Relaxed point defects in Sr2ScO3F (P4/nmm)

Each is one defect in a periodic cell, named by the atoms that it adds and removes. Nearby atoms may have rearranged, and its site needn't be the most stable one. Unless it was free, the lattice is the bulk crystal's, which may come from another functional.

Sc in place of one F atom (F15O48Sc17Sr32, charge +2), loosely relaxed in r2SCAN:
112
Lattice="8.0889 8.0889 0 -8.0889 8.0889 0 0 0 12.8762" pbc="T T T"
O -5.051 7.345 1.015
O 3.084 7.378 0.979
O 3.084 10.822 0.978
O -5.059 10.856 1.017
O -0.996 6.587 1.072
O -0.997 11.606 1.073
O -0.913 2.897 1.219
O 7.168 7.199 1.215
Sr -6.976 9.095 1.188
Sr 5.041 9.101 1.182
Sr -3.085 9.105 1.324
Sr 1.096 9.098 1.315
Sr -2.936 4.935 1.361
Sr 0.98 4.937 1.358
Sr 5.148 5.166 1.359
Sr 0.98 13.263 1.359
Sc 3.015 7.105 2.926
Sc 3.017 11.093 2.926
Sc -0.982 6.973 3.021
Sc -4.958 7.082 2.974
O -0.987 9.099 2.996
Sc -4.959 11.117 2.978
Sc -0.984 11.225 3.023
O -5.01 5.038 3.066
O 3.075 5.071 3.066
Sc -0.968 2.915 3.239
Sc 7.121 7.191 3.234
O 1.015 6.993 3.329
O 5.055 7.236 3.26
O 5.055 10.959 3.261
O 1.015 11.207 3.325
O 1.096 2.929 3.397
O -2.967 6.968 3.369
O -6.992 7.178 3.391
O -4.749 9.099 3.39
O 2.811 9.099 3.396
O -2.968 11.231 3.373
O -0.969 4.905 3.653
O -0.968 13.293 3.66
O -0.926 1.004 4.326
Sr -2.796 9.098 4.845
Sr 0.863 9.099 4.843
Sr 4.604 9.099 4.845
Sr -3.115 4.981 4.904
Sr 1.2 5.067 4.865
Sr 4.972 5.13 4.905
Sr -6.566 9.095 4.855
Sr 1.206 13.132 4.864
F 3.092 3.36 5.518
F -4.991 6.764 5.515
F 3.065 6.842 5.508
F -0.955 7.46 5.542
F -0.953 10.733 5.542
F 3.065 11.36 5.507
F -1.879 2.873 5.983
F 6.169 7.247 6.006
Sc 6.938 9.097 6.49
F -2.716 5.322 7.346
F 0.733 5.272 7.292
F -3.306 9.111 7.293
F 1.343 9.108 7.307
F 4.531 9.113 7.299
F -2.709 12.875 7.346
F 0.745 12.927 7.293
Sr -4.963 7.09 7.99
Sr -0.977 7.084 8.015
Sr 3.019 7.16 7.998
Sr 3.011 11.047 8
Sr -4.958 11.113 7.989
Sr -0.974 11.115 8.015
Sr -0.945 3.553 8.094
Sr -0.94 14.647 8.094
O 7.039 9.103 8.534
O -5.028 5.041 9.343
O 3.062 5.074 9.338
O -0.999 9.1 9.359
O -2.928 3.061 9.476
O 0.974 3.067 9.505
O 5.165 7.053 9.475
O 0.971 15.135 9.515
Sc 0.948 1.012 9.633
O -3.048 7.089 9.587
O 1.071 7.097 9.571
O -5.108 9.1 9.585
O -3.047 11.113 9.595
O 1.069 11.103 9.582
Sc 5.146 9.101 9.678
O -0.977 5.181 9.849
Sc -3.016 9.101 9.829
O 3.105 9.1 9.785
Sc -3.044 5.076 9.891
Sc 1.089 5.092 9.914
Sc 1.01 9.099 9.895
O -0.976 13.022 9.855
Sc -3.045 13.126 9.895
Sc 1.09 13.109 9.922
Sr 3.056 3.056 11.519
Sr 3.069 7.021 11.515
Sr -5.033 7.054 11.52
Sr 3.08 11.179 11.515
O 0.696 1.02 11.64
Sr -0.959 3.01 11.624
Sr -1.026 7.138 11.589
O 5.532 9.102 11.65
Sr -1.029 11.053 11.587
Sr -0.954 15.199 11.621
O -2.831 9.093 11.815
O 0.687 9.095 11.85
O -3.26 4.993 11.858
O 1.322 4.98 11.866
O 4.817 5.126 11.858
O 1.334 13.212 11.871

Sc in place of one F atom (F15O48Sc17Sr32, charge +3, atomic moments summing to 0.4 μB), loosely relaxed in r2SCAN:
112
Lattice="8.0889 8.0889 0 -8.0889 8.0889 0 0 0 12.8762" pbc="T T T"
O -5.067 7.339 1.035
O 3.058 7.358 0.965
O 3.064 10.839 0.963
O -5.068 10.862 1.036
O -1.014 6.59 1.072
O -1.016 11.609 1.071
O -0.912 2.903 1.229
O 7.177 7.2 1.228
Sr -6.985 9.099 1.205
Sr 5.021 9.098 1.172
Sr -3.096 9.101 1.334
Sr 1.074 9.099 1.309
Sr -2.953 4.941 1.37
Sr 0.969 4.937 1.355
Sr 5.133 5.167 1.369
Sr 0.968 13.262 1.354
Sc 2.99 7.095 2.907
Sc 2.991 11.103 2.905
Sc -1.003 6.979 3.02
Sc -4.981 7.086 2.995
O -1.006 9.1 2.996
Sc -4.983 11.113 2.997
Sc -1.004 11.22 3.02
O -5.029 5.043 3.091
O 3.057 5.067 3.094
Sc -0.987 2.921 3.242
O 5.035 7.249 3.241
Sc 7.102 7.186 3.24
O 5.035 10.949 3.242
O 0.995 6.989 3.317
O 2.775 9.099 3.349
O 0.995 11.21 3.312
O 1.069 2.916 3.434
O -2.989 6.978 3.393
O -7.019 7.192 3.432
O -4.792 9.099 3.423
O -2.99 11.222 3.393
O -0.996 4.905 3.653
O -0.995 13.293 3.658
O -0.953 1.007 4.385
Sr 0.85 9.101 4.836
Sr 4.538 9.099 4.786
Sr -3.14 4.986 4.903
Sr 1.18 5.086 4.858
Sr 4.948 5.123 4.904
Sr -6.592 9.097 4.892
Sr -2.806 9.099 4.851
Sr 1.183 13.111 4.857
F 3.059 6.869 5.499
F -0.953 7.459 5.544
F -0.952 10.741 5.542
F 3.056 11.328 5.497
F 3.01 3.304 5.556
F -5.072 6.807 5.554
F -1.921 2.908 5.982
F 6.142 7.209 5.994
Sc 6.765 9.1 6.468
F 0.745 5.263 7.285
F -3.311 9.107 7.296
F 1.39 9.107 7.301
F 4.654 9.107 7.251
F 0.753 12.938 7.284
F -2.732 5.347 7.352
F -2.733 12.85 7.352
Sr -4.886 7.055 8.016
Sr -0.958 7.084 8.015
Sr 3.043 7.159 7.994
Sr 3.04 11.046 7.995
Sr -4.884 11.148 8.016
Sr -0.957 11.116 8.015
Sr -0.931 3.568 8.079
Sr -0.929 14.632 8.077
O -0.944 1.013 8.451
O -2.88 3.047 9.45
O 1.018 3.053 9.42
O -4.999 5.023 9.359
O 3.09 5.091 9.358
O 5.21 7.066 9.447
O -0.981 9.101 9.352
O 1.017 15.148 9.424
O -5.088 9.1 9.549
O -3.016 7.08 9.626
O 1.091 7.091 9.568
O -3.016 11.121 9.631
O 1.091 11.11 9.572
Sc 0.981 1.012 9.683
Sc 5.179 9.101 9.694
O -0.954 5.165 9.848
Sc -2.994 9.101 9.843
O 3.147 9.1 9.752
O -0.954 13.037 9.849
Sc -3.016 5.06 9.907
Sc 1.106 5.081 9.902
Sc 1.033 9.1 9.876
Sc -3.017 13.143 9.908
Sc 1.107 13.12 9.905
Sr -4.995 7.033 11.547
Sr 3.062 7.017 11.509
Sr -5 11.166 11.546
Sr 3.066 11.183 11.508
O 0.715 1.013 11.647
Sr -0.949 3.028 11.65
Sr -1.007 7.145 11.588
O 5.562 9.1 11.648
Sr -1.006 11.052 11.587
Sr -0.949 15.172 11.649
O -2.83 9.097 11.825
O 0.724 9.099 11.83
O -3.241 4.957 11.866
O 1.316 4.95 11.857
O 4.841 5.156 11.866
O 1.321 13.25 11.858

Sc in place of one F atom (F15O48Sc17Sr32, charge +1, atomic moments summing to 0.5 μB), loosely relaxed in r2SCAN:
112
Lattice="8.0889 8.0889 0 -8.0889 8.0889 0 0 0 12.8762" pbc="T T T"
O -5.033 7.355 1.009
O 3.073 7.386 0.985
O -5.036 10.846 1.01
O 3.074 10.815 0.984
O -0.989 6.583 1.078
O -0.991 11.61 1.077
O -0.926 2.911 1.207
O 7.161 7.193 1.204
Sr -6.978 9.099 1.204
Sr 5.045 9.101 1.189
Sr -3.077 9.102 1.329
Sr 1.101 9.099 1.325
Sr -2.933 4.93 1.361
Sr 0.98 4.927 1.365
Sr 5.154 5.176 1.361
Sr 0.979 13.27 1.365
Sc 3.017 7.106 2.938
Sc 3.017 11.092 2.937
Sc -0.976 6.969 3.03
Sc -4.955 7.086 2.972
O -0.98 9.099 3.003
Sc -4.956 11.113 2.974
Sc -0.977 11.228 3.03
O -5.011 5.041 3.055
O 3.078 5.068 3.055
Sc -0.968 2.911 3.238
O 5.054 7.224 3.24
Sc 7.121 7.197 3.234
O 5.053 10.973 3.24
O 1.1 2.935 3.346
O 1.018 6.987 3.345
O -6.988 7.175 3.343
O 1.017 11.211 3.342
O -2.96 6.972 3.363
O -4.753 9.099 3.405
O 2.824 9.099 3.419
O -2.961 11.226 3.364
O -0.966 4.907 3.665
O -0.966 13.29 3.664
O -0.94 1.008 4.247
Sr 0.869 9.099 4.848
Sr -3.118 4.968 4.907
Sr 1.204 5.028 4.88
Sr 4.973 5.141 4.907
Sr -6.584 9.097 4.864
Sr -2.803 9.099 4.851
Sr 4.648 9.098 4.874
Sr 1.204 13.171 4.879
F 3.139 3.372 5.5
F -4.947 6.746 5.499
F 3.047 6.818 5.505
F -0.962 7.471 5.548
F -0.962 10.725 5.548
F 3.04 11.379 5.505
F -2.027 2.852 5.984
F 6.059 7.255 5.993
Sc -0.995 1.01 6.497
F -2.708 5.345 7.346
F 0.749 5.329 7.309
F -3.272 9.11 7.314
F 1.323 9.103 7.318
F 4.492 9.102 7.33
F -2.708 12.859 7.347
F 0.753 12.879 7.311
Sr -0.939 3.551 8.038
Sr -4.984 7.11 7.977
Sr -0.979 7.095 8.022
Sr 3.01 7.155 7.995
Sr 3.007 11.048 7.995
Sr -4.982 11.094 7.977
Sr -0.979 11.108 8.023
Sr -0.939 14.65 8.044
O 7.064 9.101 8.551
O -5.032 5.047 9.336
O 3.057 5.066 9.335
O -0.998 9.101 9.375
O -2.93 3.063 9.461
O 0.963 3.07 9.534
O 5.159 7.05 9.465
O 0.961 15.132 9.54
Sc 0.948 1.013 9.625
O -3.052 7.092 9.595
O 1.071 7.1 9.593
O -5.101 9.101 9.626
O -3.052 11.11 9.602
O 1.071 11.101 9.597
Sc 5.147 9.101 9.651
O -0.978 5.185 9.833
Sc -3.017 9.101 9.844
O 3.101 9.1 9.8
O -0.978 13.017 9.84
Sc -3.042 5.076 9.877
Sc 1.084 5.091 9.915
Sc 1.011 9.1 9.912
Sc -3.044 13.126 9.884
Sc 1.084 13.11 9.919
Sr 3.043 3.055 11.51
Sr 3.08 7.022 11.517
Sr -5.04 7.056 11.51
Sr 3.087 11.177 11.516
Sr -0.956 3 11.603
Sr -1.026 7.135 11.592
O 5.523 9.103 11.637
Sr -1.026 11.058 11.59
Sr -0.956 15.206 11.604
O 0.693 1.016 11.651
O -2.81 9.095 11.828
O -3.253 4.984 11.85
O 1.326 4.992 11.87
O 4.824 5.129 11.854
O 0.679 9.097 11.865
O 1.336 13.205 11.873

Sc in place of one O atom (F16O47Sc17Sr32, charge +1, atomic moments summing to 1 μB), relaxed in r2SCAN:
112
Lattice="8.0889 8.0889 0 -8.0889 8.0889 0 0 0 12.8762" pbc="T T T"
O -1.696 2.747 0.801
O 6.39 7.364 0.802
O 3.204 3.291 1.105
O -4.881 6.828 1.103
O 2.952 6.881 1.144
O -0.958 7.375 1.084
O -0.958 10.825 1.084
O 2.953 11.324 1.144
Sr -3.059 4.955 1.293
Sr 1.148 5.075 1.311
Sr 5.028 5.159 1.294
Sr -6.378 9.101 1.28
Sr 1.146 13.127 1.312
Sr -2.843 9.1 1.357
Sr 0.921 9.1 1.357
Sr 4.51 9.101 1.42
Sc -1.026 2.821 2.77
Sc 7.062 7.292 2.771
O -0.99 4.931 2.935
O -0.991 13.27 2.935
O 1.033 2.95 3.144
Sc -4.966 7.021 3.11
Sc -0.989 7.037 3.058
O -7.056 7.163 3.141
Sc -4.966 11.183 3.112
Sc -0.989 11.163 3.058
Sc 2.995 7.026 3.182
O -4.86 9.102 3.188
O 2.872 9.102 3.219
Sc 2.996 11.177 3.181
O 5.045 7.156 3.36
O 5.046 11.046 3.358
O -2.97 7.009 3.496
O 0.988 6.991 3.488
O -0.994 9.1 3.534
O -2.97 11.194 3.494
O 0.988 11.21 3.488
O 3.046 5.049 3.672
O -5.043 5.066 3.668
O 7.043 9.101 3.706
Sr 0.874 4.907 4.845
Sr -7.012 9.1 4.82
Sr 0.874 13.293 4.845
Sr -2.848 4.939 4.86
Sr -3.078 9.101 4.882
Sr 1.067 9.101 4.896
Sr 5.011 9.102 4.945
Sr -2.846 13.262 4.86
F -0.966 3.366 5.588
F -0.975 6.574 5.552
F -5.194 7.446 5.555
F 3.107 7.466 5.581
F 3.112 10.747 5.579
F -5.186 10.754 5.556
F -0.979 11.622 5.551
F -0.961 14.839 5.584
F 0.589 1.008 7.331
F -3.276 4.941 7.327
F 1.331 4.921 7.321
F 4.825 5.185 7.327
F -2.694 9.096 7.293
F 0.624 9.095 7.289
F 1.332 13.274 7.321
F 5.593 9.094 7.447
Sr -0.997 7.195 7.931
Sr -0.997 11.003 7.93
Sr -0.955 3.003 7.958
Sr 2.936 3.036 8
Sr 3.146 7.01 7.981
Sr -5.149 7.069 7.999
Sr 3.148 11.189 7.982
Sr -0.957 15.189 7.956
O -0.975 5.124 9.281
O 1.089 7.105 9.34
O 3.125 9.098 9.311
O -3.067 11.088 9.342
O 1.09 11.092 9.335
O -0.976 13.072 9.284
O -3.065 7.111 9.35
O -5.11 9.098 9.48
O -2.897 3.033 9.568
O 0.933 3.018 9.587
O 5.19 7.076 9.573
O 0.933 15.178 9.587
O 3.064 5.047 9.667
O -5.025 5.06 9.673
Sc -2.991 5.112 9.709
Sc 1.039 5.123 9.733
O -0.985 9.1 9.707
Sc 1.087 9.099 9.728
Sc -2.992 13.085 9.708
Sc 1.039 13.073 9.735
Sc -3.052 9.1 9.778
Sc 5.086 9.099 9.979
Sc -7.07 9.097 10.105
O -0.985 1.01 10.589
Sr -0.971 3.566 11.398
Sr -0.974 14.63 11.399
Sr -4.823 6.983 11.544
Sr -0.97 7.18 11.549
Sr -4.827 11.219 11.545
Sr 2.965 7.117 11.566
Sr -0.971 11.017 11.551
Sr 2.962 11.081 11.567
O -2.808 5.298 11.726
O 0.838 5.317 11.745
O -2.813 12.898 11.726
O 0.834 12.878 11.746
O -3.142 9.103 11.792
O 1.222 9.099 11.751
O 4.624 9.1 11.901
Sc 7.008 9.099 12.741

Sc in place of one O atom (F16O47Sc17Sr32, charge +3), loosely relaxed in r2SCAN:
112
Lattice="8.0889 8.0889 0 -8.0889 8.0889 0 0 0 12.8762" pbc="T T T"
O -1.149 2.608 0.854
O 6.937 7.504 0.854
O 3.097 3.312 1.087
O -4.992 6.798 1.087
O 2.989 6.918 1.142
O -0.979 7.386 1.091
O -0.977 10.813 1.091
O 2.991 11.282 1.142
Sr -3.102 5.058 1.324
Sr 1.122 5.135 1.326
Sr 4.984 5.058 1.325
Sr -2.911 9.099 1.342
Sr 0.925 9.101 1.346
Sr 1.122 13.064 1.326
Sr -6.748 9.101 1.449
Sr 4.582 9.101 1.548
Sc -1.036 2.935 2.911
Sc 7.053 7.176 2.91
O -1.02 4.988 2.973
O -1.018 13.212 2.973
Sc 3.068 3.087 3.095
Sc -5.021 7.025 3.095
Sc -1.016 7.086 3.072
O -4.97 9.101 3.125
Sc -1.015 11.114 3.072
O 0.999 2.967 3.207
Sc 2.985 7.025 3.187
O -7.09 7.144 3.207
Sc 2.986 11.174 3.186
O 5.044 7.136 3.304
O 2.915 9.099 3.261
O 5.044 11.063 3.306
O -3.02 7.026 3.434
O -3.019 11.175 3.431
O 0.98 7.016 3.467
O 0.981 11.183 3.466
O -1.023 9.1 3.608
O 7.071 9.1 3.552
O 3.02 5.048 3.654
O 3.02 13.153 3.651
Sr 0.86 4.942 4.856
Sr -2.896 4.976 4.863
Sr -7.047 9.101 4.893
Sr -3.149 9.099 4.877
Sr 1.069 9.101 4.906
Sr 5.04 9.099 4.942
Sr -2.896 13.226 4.862
Sr 0.862 13.256 4.856
F -1.003 3.261 5.461
F -1.008 6.552 5.548
F -1.014 11.647 5.548
F -1 14.939 5.458
F 3.172 7.425 5.567
F -5.19 7.465 5.551
F -5.183 10.735 5.551
F 3.173 10.775 5.566
F 1.18 4.782 7.323
F -3.155 4.851 7.329
F 4.946 5.272 7.328
F -2.701 9.096 7.289
F 0.627 9.098 7.283
F 1.186 13.413 7.322
F 0.551 1.011 7.422
F 5.543 9.1 7.472
Sr -0.958 3.098 7.917
Sr -1.004 7.209 7.927
Sr -1.003 10.99 7.927
Sr -0.958 15.099 7.915
Sr 2.941 3.045 8
Sr -5.144 7.064 8
Sr 3.212 7.051 7.989
Sr 3.211 11.151 7.988
O -0.965 5.162 9.338
O 1.12 7.118 9.285
O 1.12 11.082 9.285
O -0.966 13.036 9.339
O -3.073 7.108 9.358
O -5.121 9.099 9.45
O 3.151 9.1 9.392
O -3.075 11.092 9.352
O -2.859 3.036 9.591
O 0.935 3.036 9.625
O -5.01 5.045 9.606
O 3.079 5.067 9.599
O 5.231 7.076 9.593
O 0.934 15.162 9.623
Sc -2.987 5.119 9.727
Sc 1.062 5.155 9.713
O -0.983 9.101 9.719
Sc 1.085 9.1 9.724
Sc 1.062 13.045 9.715
Sc -2.987 13.081 9.725
Sc -3.055 9.1 9.765
Sc 5.119 9.101 9.914
Sc 0.999 1.01 9.992
O -0.979 1.012 10.514
Sr -0.903 3.615 11.373
Sr -0.904 14.584 11.372
Sr -4.868 7.027 11.533
Sr -0.982 7.187 11.547
Sr -0.983 11.012 11.548
Sr -4.869 11.173 11.534
Sr 2.969 7.124 11.564
Sr 2.967 11.072 11.564
O 0.89 5.326 11.744
O 0.887 12.869 11.745
O -2.817 5.266 11.757
O -3.162 9.101 11.779
O 1.241 9.099 11.751
O -2.821 12.935 11.755
O 4.818 9.098 11.962
Sc 6.823 9.1 12.557

Sc in place of one O atom (F16O47Sc17Sr32, charge +5), relaxed in r2SCAN:
112
Lattice="8.0889 8.0889 0 -8.0889 8.0889 0 0 0 12.8762" pbc="T T T"
O -0.895 2.632 0.823
O 7.2 7.479 0.823
O 3.003 3.14 1.03
O -5.096 6.965 1.03
O 2.841 7.056 1.15
O -0.978 7.325 1.099
O -0.99 10.873 1.099
O 2.847 11.151 1.151
Sr 1.069 5.161 1.329
Sr 0.898 9.104 1.328
Sr 1.068 13.038 1.329
Sr 4.969 4.99 1.364
Sr -3.119 5.122 1.364
Sr -2.943 9.097 1.352
Sr -6.771 9.1 1.481
Sr 4.414 9.102 1.578
Sc -1.036 2.946 2.902
Sc 7.052 7.166 2.901
O -1.032 4.992 2.979
O -1.036 13.208 2.979
Sc 3.027 3.064 3.07
Sc -5.063 7.045 3.071
Sc -1.04 7.082 3.094
O 5.021 7.123 3.145
Sc -1.041 11.117 3.094
O 5.021 11.078 3.149
Sc 2.942 7.032 3.199
O -5.031 9.099 3.197
Sc 2.942 11.169 3.201
O 0.98 2.953 3.253
O -7.11 7.157 3.253
O -3.058 7.022 3.379
O 2.921 9.1 3.415
O -3.059 11.177 3.386
O 2.98 5.04 3.52
O 7.05 9.101 3.498
O 0.949 11.17 3.547
O 2.98 13.16 3.528
O 0.95 7.03 3.55
O -1.074 9.1 3.6
Sr 0.851 4.936 4.848
Sr -2.964 4.96 4.841
Sr 5.124 5.151 4.841
Sr 0.848 13.263 4.848
Sr -7.07 9.1 4.887
Sr -3.188 9.098 4.883
Sr 0.986 9.1 4.911
Sr 5.067 9.098 4.925
F -1.074 3.233 5.395
F -1.075 14.976 5.393
F -1.09 6.562 5.551
F 3.383 7.216 5.55
F -5.198 7.406 5.556
F -5.201 10.801 5.555
F 3.379 10.969 5.551
F -1.084 11.641 5.554
F 1.186 4.786 7.314
F 0.645 9.093 7.296
F 1.19 13.417 7.312
F -3.094 4.896 7.356
F 4.997 5.217 7.357
F -2.989 9.108 7.37
F 0.58 1.009 7.513
F 5.631 9.101 7.523
Sr -0.965 3.245 7.824
Sr -0.963 14.955 7.823
Sr -1.013 7.206 7.927
Sr -1.014 10.992 7.927
Sr 3.041 3.094 7.971
Sr -5.05 7.019 7.972
Sr 3.253 7.053 7.978
Sr 3.254 11.149 7.978
O 1.157 11.071 9.247
O 1.159 7.128 9.254
O -0.942 5.207 9.361
O -3.073 7.099 9.421
O 3.226 9.101 9.426
O -3.073 11.101 9.431
O -0.943 12.992 9.362
Sc 0.961 1.011 9.62
O -2.711 3 9.597
O 0.929 3.044 9.57
O -4.974 5.018 9.568
O 3.116 5.094 9.564
O 5.378 7.112 9.596
O 0.928 15.155 9.573
Sc 1.089 5.173 9.686
O -5.168 9.1 9.692
O -0.981 9.099 9.666
Sc 1.088 9.1 9.698
Sc 1.087 13.026 9.687
Sc -2.953 5.097 9.75
Sc -3.038 9.099 9.8
Sc -2.953 13.105 9.751
Sc 5.144 9.101 9.913
O -0.609 1.012 10.97
Sr -0.861 3.625 11.385
Sr -0.862 14.574 11.385
Sr -4.807 6.952 11.498
Sr -4.813 11.251 11.497
Sr 2.929 7.122 11.592
Sr -0.98 7.207 11.559
Sr -0.977 10.995 11.559
Sr 2.924 11.075 11.593
O 0.964 5.296 11.721
O 1.185 9.1 11.719
O 0.961 12.9 11.722
O -2.844 5.228 11.776
O -3.097 9.094 11.798
O -2.847 12.973 11.777
O 4.785 9.099 11.974
Sc 6.64 9.098 12.719

Sc in place of one O atom (F16O47Sc17Sr32, charge -3, atomic moments summing to 1.8 μB), loosely relaxed in r2SCAN:
112
Lattice="8.0889 8.0889 0 -8.0889 8.0889 0 0 0 12.8762" pbc="T T T"
O -4.666 6.327 0.64
O -1.035 2.989 1.04
O 3.046 6.976 1.013
O -1.219 7.259 1.05
O 6.905 7.389 1.018
O -0.842 10.991 1.047
O 3.002 3.334 1.062
O 2.942 10.991 1.062
Sr -2.952 4.79 1.185
Sr 1.102 12.789 1.171
Sr 0.785 1.242 1.262
Sr 1.093 5.043 1.343
Sr 5.011 5.114 1.341
Sr 1.005 9.043 1.33
Sr 5.059 9.039 1.326
Sr -2.841 9.257 1.307
Sc -5.187 6.893 2.369
Sc 3.042 7.041 3.018
Sc -1.122 7.125 3.042
Sc -0.936 11.197 3.047
O -0.752 13.227 3.024
Sc -0.898 15.232 2.996
Sc -1.05 3.099 3.05
O -1.2 5.128 3.13
Sc -5.045 11.099 3.051
Sc 3.02 11.092 3.069
O 0.956 7.034 3.195
O 3.026 9.061 3.233
O -2.975 11.203 3.223
O 2.957 13.156 3.23
O 0.98 3.099 3.292
O 5.109 7.028 3.268
O 5.024 11.118 3.348
O 3.023 5.04 3.429
O -0.936 9.144 3.363
O 7 9.156 3.382
O 1.041 11.084 3.544
O -3.27 7.341 3.685
O -6.867 7.401 3.907
Sc -5.027 8.106 4.549
Sr -3.087 5.069 4.858
Sr 0.997 5.131 4.9
Sr 5.02 5.142 4.932
Sr 1.099 8.995 4.897
Sr 4.964 9.035 4.896
Sr 1.008 13.214 4.885
Sr 0.467 1.294 5.219
Sr -2.465 9.369 5.214
F -0.911 3.537 5.389
F -0.92 6.923 5.411
F 3.033 7.346 5.357
F -1.215 11.651 5.408
F -1.139 14.914 5.426
F 3.21 11.076 5.495
F -5.03 6.264 5.821
F 2.994 4.95 6.398
F -2.78 5.2 7.36
F 0.535 5.181 7.364
F 1.554 8.922 7.351
F 4.567 8.872 7.375
F -2.651 13.33 7.414
F 0.765 13.257 7.392
F -7.076 8.559 7.484
F -2.989 8.559 7.499
Sr 3.036 3.046 7.907
Sr -1.07 3.192 7.901
Sr 3.05 6.981 7.908
Sr -0.962 11.266 7.923
Sr -1.053 7.035 7.972
Sr 3.025 10.95 7.954
Sr -0.985 15.145 7.962
Sr -5.038 7.106 8.068
O 0.965 3.045 9.273
O -2.993 11.121 9.27
O 5.06 11.071 9.292
O 0.988 11.062 9.357
O 3.034 13.056 9.371
O 3.033 5.008 9.544
O 1.034 7.044 9.476
O -1.018 9.056 9.537
O 7.078 9.067 9.523
O -5.053 9.164 9.493
O 5.04 7.049 9.575
O -0.982 13.151 9.648
O -1.046 5.079 9.651
Sc 0.998 1.049 9.752
Sc -3.068 4.98 9.842
Sc 0.986 5.037 9.787
O -7.03 7.059 9.828
Sc -3.023 9.133 9.788
Sc 1.006 9.057 9.776
O 3.028 9.098 9.761
Sc 5.053 9.078 9.772
Sc -3.01 13.114 9.794
Sc 1.046 13.089 9.813
O -3.104 7.05 9.886
Sr -1.032 2.981 11.464
Sr -0.971 7.082 11.497
Sr 3.014 7.063 11.456
Sr 7.002 7.098 11.492
Sr -5.11 7.348 11.505
Sr 3.058 11.034 11.516
Sr -0.963 11.099 11.484
Sr 3.048 3.075 11.554
O -2.979 4.491 11.74
O 1.086 1.28 11.757
O 0.994 5.07 11.797
O 0.913 8.978 11.795
O 5.122 9.118 11.781
O -3.104 9.384 11.788
O 1.016 12.721 11.752
O -2.996 13.063 11.802

Sc in place of one O atom (F16O47Sc17Sr32, charge +2, atomic moments summing to 0.6 μB), relaxed in r2SCAN:
112
Lattice="8.0889 8.0889 0 -8.0889 8.0889 0 0 0 12.8762" pbc="T T T"
O -1.318 2.607 0.902
O 6.757 7.495 0.901
O 3.142 3.292 1.098
O -4.943 6.827 1.095
O 3.017 6.872 1.133
O -0.982 7.383 1.091
O -0.979 10.818 1.091
O 3.017 11.332 1.131
Sr -3.081 5.031 1.308
Sr 1.126 5.105 1.32
Sr 5.01 5.084 1.308
Sr -2.912 9.101 1.343
Sr 1.124 13.099 1.319
Sr -6.666 9.105 1.382
Sr 0.934 9.1 1.351
Sr 4.644 9.101 1.482
Sc -1.049 2.922 2.908
Sc 7.039 7.192 2.908
O -1.02 4.984 2.978
O -1.02 13.218 2.98
Sc 3.084 3.087 3.101
Sc -5.006 7.03 3.097
Sc -1.006 7.077 3.07
O -4.955 9.103 3.142
Sc -1.006 11.124 3.07
O 1.003 2.975 3.168
Sc 2.997 7.028 3.168
O -7.087 7.14 3.161
O 2.919 9.102 3.207
Sc 2.998 11.177 3.165
O 0.99 7.013 3.45
O 5.04 7.133 3.378
O 5.04 11.071 3.373
O 0.989 11.189 3.447
O -3.006 7.036 3.464
O -3.006 11.167 3.463
O -1.008 9.101 3.591
O 7.06 9.101 3.605
O 3.03 5.048 3.661
O -5.059 5.068 3.653
Sr -2.891 4.99 4.877
Sr 0.879 4.953 4.862
Sr -7.035 9.1 4.857
Sr -3.126 9.101 4.882
Sr 1.086 9.102 4.899
Sr 5.012 9.103 4.947
Sr -2.887 13.212 4.878
Sr 0.882 13.248 4.861
F -0.977 3.326 5.519
F -5.204 7.446 5.543
F -5.195 10.753 5.544
F -0.965 14.877 5.516
F -0.987 6.583 5.553
F 3.104 7.463 5.574
F 3.109 10.752 5.571
F -0.989 11.613 5.553
F 0.566 1.01 7.335
F 1.335 4.944 7.319
F -3.276 4.953 7.33
F 4.824 5.172 7.329
F -2.711 9.092 7.297
F 0.635 9.094 7.291
F 1.341 13.251 7.319
F 5.564 9.095 7.443
Sr -0.959 3.014 7.947
Sr -0.998 7.201 7.938
Sr -0.997 10.994 7.938
Sr -0.961 15.179 7.945
Sr 2.955 3.049 7.999
Sr 3.136 7.007 7.978
Sr -5.129 7.058 7.999
Sr 3.138 11.192 7.979
O -0.973 5.123 9.29
O 1.09 7.109 9.348
O 3.123 9.098 9.335
O 1.091 11.088 9.342
O -0.974 13.071 9.292
O -3.059 7.107 9.376
O -3.061 11.09 9.366
O -5.103 9.098 9.469
O -2.908 3.038 9.552
O 0.945 3.031 9.562
O 5.18 7.07 9.557
O 0.945 15.164 9.561
O -5.021 5.054 9.679
Sc -2.991 5.11 9.723
Sc 1.046 5.13 9.727
O 3.068 5.052 9.672
O -0.982 9.1 9.724
Sc 1.086 9.099 9.744
Sc -2.992 13.086 9.72
Sc 1.046 13.066 9.727
Sc -3.051 9.1 9.785
Sc 5.085 9.099 9.904
Sc -7.06 9.097 10.051
O -0.989 1.01 10.401
Sr -0.941 3.583 11.381
Sr -0.944 14.61 11.379
Sr -4.859 7.005 11.546
Sr -4.86 11.196 11.548
Sr 2.982 7.108 11.56
Sr -0.976 7.178 11.553
Sr -0.981 11.018 11.554
Sr 2.981 11.091 11.561
O -2.813 12.935 11.75
O -2.807 5.262 11.752
O 0.847 5.303 11.752
O -3.154 9.103 11.793
O 1.256 9.099 11.765
O 0.843 12.89 11.752
O 4.813 9.101 11.914
Sc 6.955 9.096 12.499
